Relaxed structures from a DFT study of Pt(MeCp)Me3 adsorbed on a free sheet of graphene

They can include metastable forms and reference structures, such as a clean host or a free molecule. Learned potentials proposed many of the starting structures, and made any amorphous part.

A slab (C59H16Pt), relaxed in r2SCAN+rVV10 with the first atom held:
76
Lattice="12.2736 0 0 -6.1368 10.6293 0 0 0 21" pbc="T T F"
C 0 0 5.001
C 2.454 0 5.011
C 4.908 0 5.037
C 7.363 0 5.04
C 9.818 0 5.017
C 0 1.417 5.016
C 2.454 1.417 5.026
C 4.909 1.417 5.042
C 7.363 1.417 5.042
C 9.818 1.418 5.023
C -1.228 2.126 5.023
C 1.227 2.126 5.028
C 3.681 2.126 5.039
C 6.136 2.126 5.045
C 8.591 2.126 5.036
C -1.228 3.544 5.035
C 1.227 3.543 5.039
C 3.681 3.543 5.043
C 6.136 3.543 5.042
C 8.591 3.544 5.038
C -2.455 4.252 5.037
C -0.001 4.252 5.04
C 2.454 4.252 5.042
C 4.909 4.252 5.041
C 7.364 4.252 5.037
C -2.456 5.67 5.034
C -0.001 5.669 5.043
C 2.454 5.669 5.04
C 4.909 5.669 5.03
C 7.364 5.67 5.025
C -3.683 6.378 5.021
C -1.228 6.378 5.039
C 1.227 6.378 5.042
C 3.681 6.378 5.03
C 6.136 6.378 5.018
C -3.683 7.795 5.009
C -1.228 7.795 5.036
C 1.227 7.795 5.04
C 3.682 7.795 5.017
C 6.137 7.795 5.001
C -4.91 8.504 4.998
C -2.456 8.504 5.022
C -0.001 8.504 5.041
C 2.454 8.504 5.03
C 4.909 8.503 5
C -4.909 9.92 4.998
C -2.456 9.921 5.022
C -0.001 9.921 5.041
C 2.454 9.921 5.03
C 4.909 9.921 5.001
H 11.054 0.836 7.578
H 7.194 7.201 7.62
H 4.308 8.707 7.576
H 1.092 0.268 7.659
H -3.539 7.992 8.021
H -3.512 10.093 8.062
C 7.807 7.593 8.433
H 9.572 1.098 8.491
C -4.444 10.486 8.473
C 10.632 0.844 8.584
C 4.54 8.876 8.616
H 8.047 6.785 9.126
H 1.93 0.65 9.185
H 11.12 1.635 9.153
C 4.657 10.149 9.247
Pt 6.721 9.036 9.423
H 4.695 6.802 9.453
C 4.724 7.868 9.617
H -3.019 9.035 10.221
C 4.935 9.927 10.627
C -3.973 9.002 10.746
C 4.964 8.512 10.853
H -4.023 8.086 11.336
H 11.201 0.067 11.372
H -4.047 9.867 11.408
H 5.149 8.025 11.798

A slab (C59H16Pt), relaxed in r2SCAN+rVV10 with the first atom held:
76
Lattice="12.2736 0 0 -6.1368 10.6293 0 0 0 21" pbc="T T F"
C 0 0 5.001
C 2.454 0 5.005
C 4.909 -0.001 5.021
C 7.364 0 5.025
C 9.819 0 5.016
C 0 1.417 4.995
C 2.454 1.417 5.002
C 4.909 1.417 5.019
C 7.364 1.417 5.019
C 9.819 1.417 5.008
C -1.227 2.125 5
C 1.227 2.125 4.997
C 3.681 2.125 5.014
C 6.137 2.125 5.021
C 8.592 2.125 5.011
C -1.227 3.542 5.004
C 1.227 3.542 5.007
C 3.682 3.542 5.021
C 6.137 3.543 5.02
C 8.591 3.543 5.008
C -2.455 4.251 5.007
C 0 4.251 5.01
C 2.454 4.251 5.019
C 4.909 4.251 5.024
C 7.364 4.251 5.016
C -2.455 5.669 5.016
C 0 5.668 5.02
C 2.455 5.668 5.027
C 4.909 5.668 5.026
C 7.364 5.669 5.019
C -3.682 6.377 5.018
C -1.227 6.377 5.021
C 1.227 6.377 5.027
C 3.682 6.377 5.029
C 6.136 6.377 5.024
C -3.682 7.795 5.018
C -1.227 7.794 5.024
C 1.227 7.794 5.029
C 3.682 7.794 5.028
C 6.137 7.795 5.021
C -4.91 8.504 5.014
C -2.455 8.503 5.02
C 0 8.503 5.027
C 2.455 8.503 5.029
C 4.909 8.504 5.022
C -4.91 9.921 5.003
C -2.455 9.92 5.016
C 0 9.92 5.026
C 2.455 9.92 5.025
C 4.91 9.921 5.012
H 9.722 3.077 7.531
H -4.895 10.062 8.146
C 0.732 0.38 8.232
H 2.403 1.85 8.241
C 11.585 0.573 8.315
C 1.341 1.655 8.272
H 4.697 10.427 8.294
C -0.947 1.966 8.398
C 0.314 2.643 8.388
H 0.456 3.713 8.418
C 9.987 2.613 8.484
H 9.213 1.885 8.729
H 9.972 3.396 9.244
Pt 0.271 1.318 10.308
H -5.295 9.514 11.093
H 2.127 2.917 11.223
H 10.256 1.923 11.406
H 2.621 1.222 11.476
C 1.794 1.93 11.549
H 5.296 9.904 11.534
C 6.321 10.278 11.511
C -0.991 2.166 11.691
H -0.854 3.249 11.681
H -5.633 10.501 12.528
H 1.468 1.99 12.586
H -0.808 1.795 12.698
